Relaxed point defects in C3Al2Sc2 (R-3m)

Each is one defect in a periodic cell, named by the atoms that it adds and removes. Nearby atoms may have rearranged, and its site needn't be the most stable one. Unless it was free, the lattice is the bulk crystal's, which may come from another functional.

One Sc vacancy (Al18C27Sc17, charge -3), loosely relaxed in r2SCAN:
62
Lattice="-1.6879 4.8727 -8.5479 -3.3759 3.8981 8.5479 5.0638 8.7708 0" pbc="T T T"
C -1.68 4.877 -8.531
C -0.002 7.797 -8.532
C 1.694 10.715 -8.533
C -0.004 5.843 -5.559
C 1.671 8.749 -5.578
C 3.388 11.679 -5.591
Al -1.682 4.873 -5.138
Al 0.003 7.783 -5.113
Al 1.69 10.708 -5.149
Al 0.004 5.847 -3.362
Al -1.683 8.758 -3.414
Al 1.69 8.768 -3.404
Al -0.024 11.679 -3.437
Al 3.419 11.671 -3.425
Al 1.693 14.662 -3.425
C -1.683 4.87 -2.951
C 1.702 10.725 -2.999
C 0.016 13.648 -3
C -3.375 7.819 -2.941
C 0.025 7.801 -2.935
C -1.682 10.719 -2.901
Sc -3.397 9.73 -1.26
Sc 3.372 9.731 -1.253
Sc -0.01 15.597 -1.251
Sc 1.695 6.825 -1.241
Sc -0.015 9.726 -1.232
Sc -1.713 12.661 -1.233
Sc 1.724 12.687 -1.192
Sc -0.068 3.928 -1.132
Sc -1.697 6.75 -1.139
C 0.116 5.912 -0.069
C 3.372 11.554 -0.072
C 1.569 14.676 -0.07
C -1.685 8.764 0.016
C 1.687 8.771 0.015
C -0.003 11.691 -0.005
Sc -0.025 1.959 1.217
Sc 1.661 4.881 1.224
Sc -3.375 7.761 1.214
Sc -0.004 7.763 1.229
Sc 3.381 7.794 1.215
Sc -1.68 10.721 1.244
Sc 1.727 10.75 1.215
Sc 0.048 13.657 1.215
C 0.046 3.864 3.049
C 1.657 6.802 2.953
C -1.696 6.877 3.045
C -0.025 9.741 2.966
C 3.369 9.761 2.958
C 1.623 12.628 3.016
Al -1.687 3.02 3.299
Al -3.291 5.793 3.301
Al -0.087 5.796 3.3
Al -1.694 8.777 3.434
Al 1.68 8.772 3.398
Al -0.017 11.682 3.419
Al -1.695 6.828 5.133
Al 0 9.742 5.144
Al 1.682 12.661 5.105
C -3.35 5.828 5.603
C -1.668 8.782 5.611
C -0.001 11.687 5.595

One Al vacancy (Al17C27Sc18, charge -3), loosely relaxed in r2SCAN:
62
Lattice="-1.6879 4.8727 -8.5479 -3.3759 3.8981 8.5479 5.0638 8.7708 0" pbc="T T T"
C 0.072 5.886 -5.668
C 3.37 11.589 -5.665
C 1.677 8.764 -5.597
Al 0.016 7.781 -5.142
Al 1.707 10.709 -5.146
Al -0.132 5.769 -3.564
Al 3.378 11.868 -3.582
Al 1.84 14.532 -3.58
Al -1.685 8.761 -3.415
Al 1.685 8.778 -3.416
Al 0.018 11.702 -3.419
C -3.355 7.77 -2.981
C 0.007 7.773 -2.99
C -1.672 10.727 -2.967
C 1.725 10.746 -2.992
C 0.045 13.657 -2.989
C -1.672 4.88 -2.723
Sc 1.664 6.811 -1.26
Sc 3.377 9.783 -1.256
Sc 1.722 12.689 -1.256
Sc 0.031 15.574 -1.255
Sc -0.049 3.892 -1.231
Sc -1.718 6.784 -1.229
Sc -3.383 9.742 -1.205
Sc -0.019 9.746 -1.219
Sc -1.697 12.654 -1.219
C 1.687 2.924 0.002
C 0.007 5.847 0.033
C -1.688 8.768 0
C 1.691 8.768 -0.019
C 0.001 11.693 -0.015
C 3.376 11.684 0.028
C 1.682 14.618 0.027
Sc 1.7 4.873 1.234
Sc 0.009 7.801 1.232
Sc 1.708 10.717 1.249
Sc 0.008 13.661 1.249
Sc -1.68 4.875 1.259
Sc 3.452 7.838 1.322
Sc -1.69 10.718 1.261
Sc -0.001 1.856 1.37
Sc -3.455 7.837 1.376
C 3.284 9.792 2.887
C -0.012 3.892 2.971
C -1.7 6.814 2.971
C 1.678 6.817 2.963
C -0.01 9.736 2.951
C 1.684 12.666 2.962
Al -1.71 2.907 3.407
Al -3.401 5.834 3.407
Al 0 5.846 3.412
Al -1.691 8.789 3.408
Al 1.692 8.791 3.403
Al 0.004 11.693 3.407
Al -1.695 6.827 5.133
Al 0.008 9.735 5.132
Al 1.704 12.675 5.137
C -3.386 5.872 5.564
C -1.7 8.784 5.56
C 0.015 11.699 5.566
C -3.369 3.9 8.536
C -0.001 9.749 8.53

One interstitial C atom (Al18C28Sc18, charge +2), loosely relaxed in r2SCAN:
64
Lattice="-1.6879 4.8727 -8.5479 -3.3759 3.8981 8.5479 5.0638 8.7708 0" pbc="T T T"
C -0.011 7.772 -8.544
C 0.036 5.829 -5.572
C 1.657 8.768 -5.606
C 3.377 11.671 -5.58
Al -1.656 4.867 -5.199
Al -0.015 7.779 -5.148
Al 1.68 10.72 -5.141
Al 1.641 8.757 -3.46
Al 3.377 11.741 -3.461
Al 0.01 5.838 -3.421
Al -1.695 8.753 -3.413
Al -0.008 11.712 -3.418
Al 1.731 14.616 -3.429
C -0.011 7.789 -2.963
C 1.673 10.742 -3.01
C -1.663 4.886 -2.941
C -3.387 7.803 -2.934
C -1.67 10.71 -2.938
C 0.031 13.663 -2.941
Sc 3.073 9.902 -1.404
Sc -0.021 3.896 -1.27
Sc 1.687 6.82 -1.266
Sc -3.287 9.788 -1.264
Sc 1.648 12.706 -1.25
Sc 0.021 15.491 -1.257
Sc -1.663 6.798 -1.247
Sc -0.062 9.755 -1.24
Sc -1.697 12.67 -1.231
C 4.67 9.016 -0.429
C -3.358 5.834 0.012
C 0.009 5.847 -0.001
C -1.68 8.768 0.007
C 1.683 8.778 -0.007
C -0.006 11.696 0.001
C 3.359 11.707 -0.01
C -4.664 8.529 0.427
Sc 1.699 4.871 1.231
Sc 0.064 7.788 1.24
Sc -0.019 2.053 1.257
Sc -1.644 4.837 1.251
Sc 3.293 7.756 1.263
Sc -1.685 10.725 1.268
Sc 1.665 10.746 1.251
Sc 0.024 13.646 1.273
Sc -3.069 7.642 1.405
C -0.028 3.88 2.942
C 1.675 6.834 2.937
C 3.39 9.74 2.935
C 1.666 12.658 2.941
C -1.669 6.8 3.011
C 0.014 9.754 2.964
Al -1.728 2.927 3.431
Al 0.013 5.831 3.418
Al 1.697 8.791 3.413
Al -0.007 11.705 3.422
Al -3.374 5.802 3.462
Al -1.638 8.785 3.461
Al -1.676 6.823 5.142
Al 0.018 9.764 5.148
Al 1.659 12.677 5.202
C -3.374 5.874 5.579
C -1.654 8.776 5.607
C -0.033 11.714 5.572
C 0.014 9.77 8.545

One interstitial C atom (Al18C28Sc18, charge +4), loosely relaxed in r2SCAN:
64
Lattice="-1.6879 4.8727 -8.5479 -3.3759 3.8981 8.5479 5.0638 8.7708 0" pbc="T T T"
Sc 1.683 12.323 -6.94
C -0.006 5.854 -5.638
C 1.689 8.723 -5.591
C 3.356 11.705 -5.578
Al -1.69 4.966 -5.159
Al 0.004 7.79 -5.147
Al 1.692 10.603 -5.035
Al 3.385 11.835 -3.515
Al 0.005 5.877 -3.408
Al 1.699 8.702 -3.394
Al -1.67 8.768 -3.415
Al 0.002 11.72 -3.404
Al 1.684 14.661 -3.412
C -1.68 4.945 -2.961
C 1.719 10.734 -2.972
C -3.367 7.839 -2.921
C 0.016 7.813 -2.915
C -1.68 10.726 -2.928
C 0.012 13.663 -2.933
Sc 3.392 10.116 -1.613
Sc 0.014 3.968 -1.263
Sc -1.692 6.849 -1.259
Sc -3.306 9.801 -1.305
Sc -0.032 9.776 -1.267
Sc 1.673 12.741 -1.257
Sc -0.056 15.532 -1.257
Sc 1.732 6.738 -1.238
Sc -1.682 12.65 -1.237
C 1.657 2.882 -0.014
C -1.678 3.014 -0.047
C -3.411 5.91 0.006
C 0.041 5.912 0.01
C -1.681 8.784 -0.003
C 2.034 8.791 -0.038
C 3.384 8.783 -0.002
C 4.734 8.772 0.038
C 0.041 11.656 -0.013
C -1.685 14.55 0.043
Sc -0.032 2.055 1.235
Sc -1.685 4.919 1.231
Sc 1.752 10.806 1.249
Sc 1.686 4.827 1.256
Sc -3.331 7.791 1.26
Sc -0.059 7.766 1.298
Sc -1.671 10.718 1.256
Sc 0.026 13.594 1.254
C 0.001 3.895 2.95
C -1.684 6.84 2.926
C 0.002 9.728 2.917
C 1.687 12.673 2.928
C 1.693 6.807 2.983
C 3.349 9.769 2.969
Al -1.686 2.946 3.42
Al -3.366 5.846 3.398
Al 0.001 5.835 3.418
Al -1.694 8.798 3.408
Al 1.681 8.798 3.429
Al 0.014 11.677 3.407
Al -1.676 6.859 5.124
Al 0.008 9.747 5.125
Al 1.705 12.666 5.115
C -3.369 5.885 5.562
C -1.679 8.799 5.593
C 0.036 11.695 5.574

One interstitial C atom (Al18C28Sc18, charge -2), loosely relaxed in r2SCAN:
64
Lattice="-1.6879 4.8727 -8.5479 -3.3759 3.8981 8.5479 5.0638 8.7708 0" pbc="T T T"
C -0.003 7.803 -8.526
C -0.114 5.858 -5.565
C 1.685 8.759 -5.581
C 3.34 11.705 -5.572
Al -1.745 4.883 -5.12
Al -0.006 7.799 -5.124
Al 1.663 10.736 -5.133
Al -1.696 8.796 -3.401
Al 1.691 8.774 -3.396
Al -0.022 11.74 -3.394
Al 3.353 11.71 -3.392
Al 1.653 14.657 -3.405
Al -0.091 5.884 -3.338
C -1.747 4.893 -2.952
C -3.37 7.827 -2.953
C -0.007 7.824 -2.957
C -1.693 10.742 -2.957
C 1.673 10.739 -2.989
C -0.036 13.702 -3.006
Sc 0.005 3.932 -1.203
Sc 1.616 6.85 -1.188
Sc -1.734 6.851 -1.19
Sc -3.398 9.738 -1.188
Sc -0.002 9.775 -1.22
Sc 3.38 9.772 -1.245
Sc -1.725 12.639 -1.186
Sc 1.684 12.707 -1.245
Sc -0.052 15.594 -1.218
C -1.622 2.992 -0.06
C 1.742 8.785 -0.121
C 0.014 11.778 -0.123
C -0.021 5.888 0.021
C 3.344 5.859 0.004
C -1.721 8.779 0.023
C 5.05 8.78 0.009
C 1.663 14.646 0.01
Sc 1.797 10.815 1.101
Sc 1.668 4.89 1.249
Sc -3.416 7.802 1.232
Sc 3.34 7.825 1.218
Sc -0.019 13.643 1.218
Sc 0.008 1.965 1.251
Sc -1.697 4.914 1.252
Sc -0.039 7.874 1.287
Sc -1.656 10.687 1.288
C 0.39 9.994 2.241
C -0.006 3.926 2.971
C -1.761 6.769 2.979
C 1.647 6.873 2.968
C 3.37 9.777 2.969
C 1.685 12.692 2.965
C -0.394 9.557 3.275
Al -1.69 2.951 3.406
Al -3.421 5.838 3.427
Al -0.027 5.885 3.425
Al 1.672 8.848 3.396
Al 0.03 11.687 3.397
Al -1.981 8.635 3.543
Al 1.679 12.662 5.142
Al -1.728 6.772 5.21
Al -0.133 9.696 5.245
C 0.008 11.674 5.54
C -3.411 5.827 5.594
C -1.819 8.724 5.659

One interstitial C atom (Al18C28Sc18, charge -1, atomic moments summing to 0.6 μB), loosely relaxed in r2SCAN:
64
Lattice="-1.6879 4.8727 -8.5479 -3.3759 3.8981 8.5479 5.0638 8.7708 0" pbc="T T T"
C -0.002 7.799 -8.522
C -0.096 5.858 -5.573
C 1.676 8.761 -5.586
C 3.338 11.706 -5.576
Al -1.745 4.883 -5.121
Al -0.007 7.802 -5.12
Al 1.663 10.733 -5.134
Al -1.695 8.793 -3.399
Al 1.685 8.778 -3.393
Al -0.022 11.726 -3.394
Al 3.354 11.711 -3.395
Al 1.653 14.661 -3.4
Al -0.088 5.889 -3.337
C -1.741 4.894 -2.952
C -1.69 10.735 -2.951
C 1.675 10.739 -2.986
C -0.04 13.692 -3.01
C -3.368 7.827 -2.947
C -0.006 7.825 -2.95
Sc 3.381 9.771 -1.258
Sc 1.685 12.709 -1.259
Sc 0.001 3.937 -1.217
Sc -1.739 6.852 -1.202
Sc 1.616 6.853 -1.193
Sc -3.405 9.733 -1.209
Sc -0.004 9.77 -1.222
Sc -1.724 12.647 -1.199
Sc -0.052 15.603 -1.228
C -1.633 2.988 -0.065
C 1.742 8.785 -0.108
C 0.01 11.765 -0.098
C -0.022 5.887 0.025
C 3.351 5.858 -0.004
C -1.72 8.784 0.019
C 5.051 8.78 0.01
C 1.657 14.644 0.003
Sc 1.82 10.819 1.116
Sc -3.415 7.802 1.238
Sc 3.343 7.821 1.218
Sc -0.018 13.643 1.224
Sc 0.01 1.969 1.253
Sc -1.701 4.919 1.258
Sc 1.665 4.892 1.254
Sc -0.038 7.858 1.279
Sc -1.678 10.716 1.259
C 0.375 9.996 2.243
C -0.008 3.922 2.972
C -1.755 6.773 2.97
C 1.644 6.859 2.959
C 3.353 9.78 2.969
C 1.683 12.687 2.968
C -0.384 9.565 3.281
Al -1.69 2.954 3.412
Al -3.42 5.838 3.427
Al -0.027 5.876 3.427
Al 1.689 8.809 3.409
Al 0.019 11.712 3.404
Al -1.975 8.627 3.555
Al 1.684 12.666 5.145
Al -1.721 6.766 5.213
Al -0.129 9.711 5.265
C 0.008 11.684 5.537
C -3.407 5.832 5.595
C -1.812 8.722 5.662

One interstitial Sc atom (Al18C27Sc19, charge +3), loosely relaxed in r2SCAN:
64
Lattice="-1.6879 4.8727 -8.5479 -3.3759 3.8981 8.5479 5.0638 8.7708 0" pbc="T T T"
C 0.003 7.788 -8.517
C 3.37 13.639 -8.525
C 1.706 8.763 -5.599
C 3.389 11.671 -5.594
C -0.013 5.842 -5.497
Al -1.698 4.868 -5.155
Al 0.015 7.797 -5.177
Al 1.695 10.715 -5.138
Al -1.633 8.753 -3.46
Al 0.004 5.85 -3.419
Al 1.681 8.776 -3.405
Al -0.002 11.693 -3.432
Al 3.381 11.7 -3.413
Al 1.693 14.617 -3.415
C -3.358 7.819 -2.952
C -1.687 10.717 -2.965
C 1.697 10.727 -2.955
C 0.011 13.645 -2.955
C -1.678 4.877 -2.945
C 0.018 7.801 -2.944
Sc -3.348 9.762 -1.585
Sc 0.001 3.911 -1.26
Sc -1.674 6.814 -1.255
Sc 1.683 6.82 -1.257
Sc 0.019 9.731 -1.26
Sc -1.695 12.69 -1.262
Sc 1.681 12.665 -1.311
Sc 3.353 9.733 -1.242
Sc -0.025 15.582 -1.244
C -0.003 5.84 -0.004
C -1.693 8.779 0.03
C 1.69 8.781 -0.002
C 0.051 11.726 -0.031
C 3.327 11.724 -0.018
C -1.679 14.61 -0.005
C 1.686 14.561 -0.022
Sc -3.394 9.736 0.889
Sc -1.684 4.878 1.222
Sc 1.704 4.889 1.234
Sc 0.024 7.794 1.227
Sc 3.372 7.789 1.242
Sc 1.682 10.73 1.247
Sc -0.355 2.161 1.313
Sc -3.369 7.381 1.309
Sc -1.337 10.923 1.279
Sc 0.007 13.633 1.251
C 1.682 6.818 2.947
C 0.002 9.764 2.95
C -0.03 3.888 2.955
C -1.71 6.803 2.956
C 3.359 9.769 2.952
C 1.669 12.659 2.981
Al -0.003 5.844 3.391
Al -1.682 8.783 3.367
Al 1.687 8.776 3.41
Al -1.733 2.95 3.482
Al -3.373 5.796 3.48
Al 0.02 11.704 3.476
Al -1.674 6.876 5.088
Al 0.001 9.738 5.141
Al 1.652 12.646 5.153
C -3.345 5.846 5.593
C -1.674 8.782 5.603
C -0.001 11.694 5.614

One interstitial Al atom (Al19C27Sc18, charge +3), loosely relaxed in r2SCAN:
64
Lattice="-1.6879 4.8727 -8.5479 -3.3759 3.8981 8.5479 5.0638 8.7708 0" pbc="T T T"
C -1.613 4.918 -8.453
C 0.001 7.704 -8.445
C -0.012 5.841 -5.617
C 1.705 8.764 -5.593
C 3.386 11.67 -5.597
Al -1.695 4.869 -5.172
Al 0.009 7.794 -5.194
Al 1.692 10.716 -5.137
Al -1.646 8.759 -3.46
Al 0.005 5.85 -3.429
Al 1.682 8.775 -3.407
Al -0.005 11.692 -3.43
Al 3.382 11.698 -3.421
Al 1.694 14.622 -3.422
C -1.671 4.881 -2.972
C 0.012 7.794 -2.962
C -1.687 10.718 -2.959
C 1.696 10.727 -2.952
C 0.014 13.645 -2.951
C -3.36 7.817 -2.949
Sc -3.358 9.757 -1.52
Sc -0.004 3.901 -1.255
Sc -1.687 6.819 -1.256
Sc 1.682 6.819 -1.254
Sc 0.006 9.738 -1.252
Sc -1.695 12.678 -1.251
Sc 1.678 12.664 -1.317
Sc 3.36 9.738 -1.236
Sc -0.015 15.584 -1.234
C -0.005 5.844 -0.014
C 1.688 8.778 -0.008
C 0.049 11.722 -0.042
C 3.327 11.726 -0.032
C -1.682 14.612 -0.008
C 1.694 14.56 -0.034
C -1.766 8.818 0.106
Al -3.379 9.743 0.913
Sc -1.683 4.871 1.216
Sc 1.702 4.881 1.241
Sc 0.018 7.8 1.241
Sc 3.379 7.795 1.247
Sc 1.689 10.733 1.237
Sc 0.014 13.636 1.239
Sc -0.344 2.153 1.301
Sc -3.37 7.396 1.301
Sc -1.339 10.919 1.287
C 1.681 6.818 2.945
C -0.03 3.89 2.954
C -1.71 6.8 2.954
C 0.001 9.763 2.957
C 3.359 9.767 2.951
C 1.668 12.658 2.972
Al -0.004 5.844 3.391
Al -1.686 8.779 3.352
Al 1.687 8.775 3.411
Al -1.73 2.95 3.475
Al -3.373 5.796 3.475
Al 0.022 11.705 3.481
Al -1.676 6.863 5.087
Al 0.001 9.736 5.141
Al 1.662 12.653 5.156
C -3.349 5.848 5.598
C -1.683 8.779 5.587
C 0.006 11.695 5.622

C in place of one Sc atom (Al18C28Sc17, charge +1), loosely relaxed in r2SCAN:
63
Lattice="-1.6879 4.8727 -8.5479 -3.3759 3.8981 8.5479 5.0638 8.7708 0" pbc="T T T"
C -1.682 4.877 -8.51
C 0 7.805 -8.509
C 1.697 10.715 -8.526
C -0.008 5.839 -5.594
C 1.675 8.748 -5.568
C 3.39 11.662 -5.614
Al -1.697 4.867 -5.14
Al 0.019 7.769 -5.081
Al 1.685 10.707 -5.146
Al -0.057 11.661 -3.461
Al 3.428 11.661 -3.459
Al 1.689 14.681 -3.46
Al -0.02 5.835 -3.383
Al -1.695 8.785 -3.427
Al 1.686 8.781 -3.369
C -1.698 4.862 -3.005
C 1.7 10.735 -2.958
C 0.026 13.643 -2.955
C 0.018 7.78 -2.887
C -1.692 10.716 -2.861
C -3.367 7.81 -2.831
Sc 0.039 3.849 -1.274
Sc -1.709 6.881 -1.271
Sc -3.379 9.741 -1.257
Sc 1.652 12.646 -1.329
Sc 1.713 6.835 -1.246
Sc 3.391 9.729 -1.24
Sc -0.036 9.754 -1.238
Sc -1.7 12.633 -1.24
Sc -0.004 15.611 -1.235
C -1.681 8.761 0.038
C 1.688 8.778 0.024
C -0.007 11.689 0.006
C -1.706 3.311 0.11
C -3.046 5.629 0.108
C -1.695 4.864 0.197
C -0.376 5.63 0.16
Sc 0.063 1.983 1.285
Sc 1.678 4.805 1.272
Sc -3.312 7.826 1.287
Sc -0.057 7.814 1.271
Sc 3.382 7.795 1.253
Sc -1.672 10.726 1.26
Sc 1.664 10.77 1.255
Sc 0.04 13.598 1.257
C 1.647 6.798 2.944
C 3.355 9.776 2.933
C 0.057 3.845 3.046
C -1.707 6.896 3.045
C -0.024 9.745 2.982
C 1.612 12.626 3.052
Al -1.694 3.025 3.232
Al -3.291 5.79 3.24
Al -0.102 5.787 3.226
Al 1.679 8.772 3.402
Al -1.698 8.797 3.467
Al -0.026 11.677 3.462
Al -1.677 6.809 5.121
Al 1.699 12.672 5.136
Al 0.012 9.733 5.179
C -3.358 5.845 5.709
C -1.692 8.79 5.664
C -0.002 11.689 5.688

C in place of one Al atom (Al17C28Sc18, charge +1), loosely relaxed in r2SCAN:
63
Lattice="-1.6879 4.8727 -8.5479 -3.3759 3.8981 8.5479 5.0638 8.7708 0" pbc="T T T"
C -1.686 4.871 -5.551
C 1.675 8.771 -5.592
C -0.351 5.644 -5.493
C 3.358 12.094 -5.51
C 2.026 14.4 -5.51
Al -0.058 7.758 -5.136
Al 1.696 10.801 -5.136
Al -0.124 5.773 -3.375
Al -1.689 8.764 -3.403
Al 1.694 8.777 -3.449
Al 0.008 11.697 -3.397
Al 3.389 11.86 -3.386
Al 1.84 14.542 -3.386
C -3.36 7.76 -3.002
C 0.013 7.768 -2.983
C -1.675 10.723 -2.954
C 1.737 10.754 -3
C 0.058 13.663 -2.998
C -1.674 4.877 -2.554
Sc 1.673 6.811 -1.26
Sc -0.01 9.711 -1.258
Sc 3.378 9.751 -1.285
Sc -1.721 12.675 -1.255
Sc 0.007 15.593 -1.284
Sc -0.028 3.924 -1.184
Sc -1.68 6.781 -1.185
Sc -3.373 9.746 -1.236
Sc 1.727 12.686 -1.232
C -1.689 8.794 0.021
C 1.691 8.779 -0.013
C -3.355 11.675 0.022
C -0.004 11.691 -0.021
C -1.675 14.611 -0.012
C 0.024 5.858 0.053
C 3.378 11.659 0.064
C 1.659 14.631 0.065
Sc -0.001 1.94 1.213
Sc -3.381 7.794 1.211
Sc 3.404 7.81 1.179
Sc -1.64 10.741 1.175
Sc 1.655 10.74 1.163
Sc 0.006 13.599 1.168
Sc -1.68 4.873 1.299
Sc 1.712 4.887 1.265
Sc 0.027 7.803 1.265
C 1.672 6.809 2.941
C 1.681 12.661 2.945
C -0.01 3.902 2.95
C -1.689 6.808 2.952
C -0.004 9.73 2.957
Al -1.633 2.879 3.417
Al 0.003 5.845 3.419
Al -3.385 5.908 3.417
Al -1.746 8.736 3.413
Al 1.764 8.73 3.415
Al 0.001 11.691 3.408
Al -1.691 6.821 5.145
Al 0.013 9.744 5.101
Al 1.701 12.673 5.11
C -3.396 5.873 5.547
C -1.701 8.791 5.564
C 0.014 11.7 5.575
C 1.691 12.668 8.48

Sc in place of one C atom (Al18C26Sc19, charge +1), relaxed in r2SCAN:
63
Lattice="-1.6879 4.8727 -8.5479 -3.3759 3.8981 8.5479 5.0638 8.7708 0" pbc="T T T"
C -0.029 5.829 -5.581
C 1.684 8.764 -5.622
C 3.367 11.692 -5.595
Al -1.71 4.862 -5.231
Al -0.007 7.802 -5.161
Al 1.692 10.721 -5.153
Al -1.694 8.811 -3.49
Al -0.014 11.691 -3.489
Al 0.009 5.845 -3.43
Al 1.692 8.773 -3.446
Al 3.405 11.705 -3.38
Al 1.704 14.637 -3.377
C -3.371 7.848 -2.999
C -0.004 7.834 -2.995
C -1.667 10.731 -2.984
C 1.671 10.717 -2.99
C -0.016 13.635 -2.992
Sc -1.65 4.894 -1.389
Sc 0.308 3.708 -1.269
Sc 1.659 6.811 -1.279
Sc -1.701 7.186 -1.271
Sc -3.38 9.748 -1.288
Sc -0.018 9.754 -1.29
Sc 3.359 9.753 -1.269
Sc 1.389 12.501 -1.27
Sc -1.685 12.655 -1.29
Sc -0.007 15.579 -1.268
C -1.692 2.973 -0.073
C -3.336 5.821 -0.071
C -0.031 5.831 -0.072
C -1.695 8.83 0.02
C 1.693 8.777 -0.033
C -3.324 11.67 0.022
C -0.054 11.66 -0.003
Sc 0.009 1.945 1.201
Sc 1.714 4.876 1.205
Sc -3.375 7.809 1.211
Sc 0.014 7.813 1.2
Sc 3.364 7.79 1.183
Sc 1.694 10.708 1.213
Sc -0.004 13.66 1.211
Sc -1.695 4.868 1.347
Sc -1.661 10.736 1.26
C -0.022 3.902 2.924
C -1.694 6.805 2.921
C 1.688 6.828 2.905
C -0.009 9.752 2.923
C 1.684 12.67 2.909
C 3.37 9.742 2.95
Al 0.02 5.858 3.35
Al -1.699 2.911 3.409
Al -3.39 5.845 3.408
Al -1.682 8.762 3.387
Al 1.69 8.78 3.394
Al 0.011 11.702 3.39
Al -1.656 6.799 5.058
Al 0.001 9.75 5.103
Al 1.692 12.672 5.121
C -3.327 5.824 5.545
C -1.65 8.744 5.551
C 0.009 11.7 5.554
C -3.366 3.906 8.533
C 0.006 9.749 8.519

Sc in place of one C atom (Al18C26Sc19, charge +3), loosely relaxed in r2SCAN:
63
Lattice="-1.6879 4.8727 -8.5479 -3.3759 3.8981 8.5479 5.0638 8.7708 0" pbc="T T T"
C -1.683 4.877 -8.537
C 1.675 8.768 -5.603
C 3.369 11.694 -5.563
C -0.024 5.832 -5.544
Al -1.71 4.862 -5.242
Al -0.02 7.811 -5.159
Al 1.688 10.721 -5.146
Al -1.704 8.823 -3.492
Al -0.029 11.681 -3.496
Al 0.044 5.862 -3.446
Al 1.695 8.764 -3.437
Al 3.408 11.673 -3.378
Al 1.681 14.645 -3.365
C -3.367 7.849 -2.986
C -0.026 7.816 -2.969
C -1.668 10.728 -2.973
C 1.658 10.729 -2.963
C -0.015 13.613 -2.966
Sc 0.349 3.701 -1.266
Sc 1.678 6.821 -1.258
Sc -1.693 7.224 -1.277
Sc -3.38 9.743 -1.256
Sc 0 9.75 -1.265
Sc 3.361 9.755 -1.255
Sc 1.346 12.479 -1.287
Sc -1.684 12.666 -1.267
Sc -0.004 15.579 -1.255
Sc -1.682 4.873 -1.221
C -1.699 2.964 -0.066
C -3.345 5.817 -0.062
C -0.035 5.825 -0.086
C -1.702 8.827 0.036
C 1.685 8.773 -0.017
C -3.334 11.652 0.04
C -0.044 11.668 0.031
Sc 0.004 1.945 1.231
Sc 1.727 4.885 1.234
Sc -3.375 7.796 1.232
Sc 0.03 7.819 1.231
Sc 3.363 7.79 1.207
Sc 1.703 10.724 1.247
Sc 0.009 13.652 1.249
Sc -1.664 10.729 1.286
Sc -1.683 4.871 1.416
C -0.03 3.906 2.924
C -1.694 6.793 2.92
C 1.687 6.823 2.913
C -0.013 9.738 2.939
C 1.679 12.662 2.914
C 3.368 9.737 2.981
Al -1.702 2.907 3.431
Al -3.391 5.84 3.428
Al 0.024 5.86 3.356
Al -1.682 8.743 3.392
Al 1.686 8.772 3.404
Al 0.006 11.696 3.407
Al -1.649 6.783 5.062
Al -0.003 9.75 5.112
Al 1.687 12.668 5.137
C -3.323 5.825 5.56
C -1.672 8.736 5.573
C 0.006 11.694 5.57
C 0.002 9.737 8.536

Sc in place of one C atom (Al18C26Sc19, charge +5), loosely relaxed in r2SCAN:
63
Lattice="-1.6879 4.8727 -8.5479 -3.3759 3.8981 8.5479 5.0638 8.7708 0" pbc="T T T"
C -0.041 5.826 -5.576
C 1.68 8.744 -5.627
C 3.364 11.655 -5.635
Al -1.724 4.851 -5.194
Al 0.001 7.774 -5.21
Al 1.677 10.682 -5.149
Al -1.639 8.72 -3.509
Al -0.01 11.688 -3.453
Al -0.025 5.833 -3.448
Al 1.656 8.744 -3.438
Al 3.362 11.7 -3.442
Al 1.687 14.603 -3.442
C -1.701 4.864 -2.975
C -3.38 7.811 -2.963
C -0.004 7.778 -2.966
C -1.711 10.708 -2.998
C 1.682 10.702 -2.968
C -0.017 13.645 -2.968
Sc -3.256 9.816 -1.68
Sc -0.029 3.886 -1.292
Sc -1.713 6.804 -1.292
Sc 1.663 6.809 -1.293
Sc 0.003 9.73 -1.287
Sc 3.256 9.777 -1.29
Sc -1.699 12.682 -1.288
Sc 1.669 12.657 -1.317
Sc -0.034 15.474 -1.298
C -0.007 11.689 -0.061
C 1.609 2.829 0.015
C -0.03 5.83 -0.019
C -1.81 8.747 0.019
C 1.688 8.772 -0.025
C 3.306 11.695 -0.042
C 1.65 14.556 -0.047
Sc -3.563 9.637 0.797
Sc -1.721 4.857 1.196
Sc 1.668 4.883 1.205
Sc -0.001 7.772 1.202
Sc 1.657 10.718 1.241
Sc -0.019 13.616 1.242
Sc 3.262 7.731 1.284
Sc -1.424 10.872 1.261
Sc -0.357 2.25 1.372
Sc -3.293 7.33 1.366
C -0.053 3.88 2.933
C -1.731 6.789 2.936
C 1.674 6.813 2.902
C -0.026 9.754 2.922
C 3.336 9.758 2.912
C 1.639 12.644 2.938
Al -1.707 8.784 3.335
Al -0.02 5.837 3.364
Al 1.651 8.779 3.398
Al -0.001 11.693 3.446
Al -1.786 2.948 3.482
Al -3.402 5.756 3.479
Al -1.709 6.892 5.039
Al -0.039 9.732 5.108
Al 1.625 12.634 5.185
C -3.363 5.837 5.582
C -1.704 8.778 5.582
C -0.025 11.679 5.617
C -0.001 9.747 8.521
